Relaxed surfaces of Na2Sb2Pt3O12 (P-1)

Miller indices refer to the conventional cell with roughly a = 5.3 Å, b = 5.3 Å, c = 19.4 Å, alpha = 87.4°, beta = 95.3°, gamma = 120.0°. A slab's termination, or an adsorbate's site, needn't be the most stable one. Unless it was free, the lattice is the bulk crystal's, which may come from another functional.

A (001) slab (4 Na, 24 O, 6 Pt and 4 Sb atoms), relaxed in r2SCAN+rVV10:
38
Lattice="5.3689 0 0 -2.6844 4.6496 0 0 0 31.4472" pbc="T T F"
O 0.894 0 7.394
O 3.579 1.55 7.394
O 0.894 3.1 7.396
Pt 4.475 0.003 8.344
Pt 1.791 1.547 8.344
Pt -0.899 3.1 8.344
O 0.005 1.559 9.294
O 2.673 3.1 9.294
O 0.005 4.64 9.294
Na 0.894 3.1 11.248
O 4.598 0.258 11.994
O 1.95 1.313 11.994
O -1.182 3.079 11.994
Sb 0.894 0 13.046
Sb 3.579 1.55 13.151
O 2.524 0.215 14.216
O -0.107 1.304 14.216
O 2.95 3.131 14.216
Na 0.894 3.1 15.275
Na 0.894 0 16.172
O 1.895 1.796 17.231
O -0.736 2.885 17.231
O 1.523 4.619 17.231
Sb 3.579 1.55 18.296
Sb 0.894 3.1 18.401
O 2.97 0.021 19.453
O -0.162 1.787 19.453
O 2.559 2.842 19.453
Na 0.894 0 20.199
O 4.484 0 22.153
O 1.783 1.541 22.153
O -0.901 3.11 22.153
Pt 2.687 0 23.103
Pt -0.003 1.553 23.103
Pt 2.682 3.097 23.103
O 0.894 0 24.051
O 3.578 1.55 24.054
O 0.894 3.1 24.053
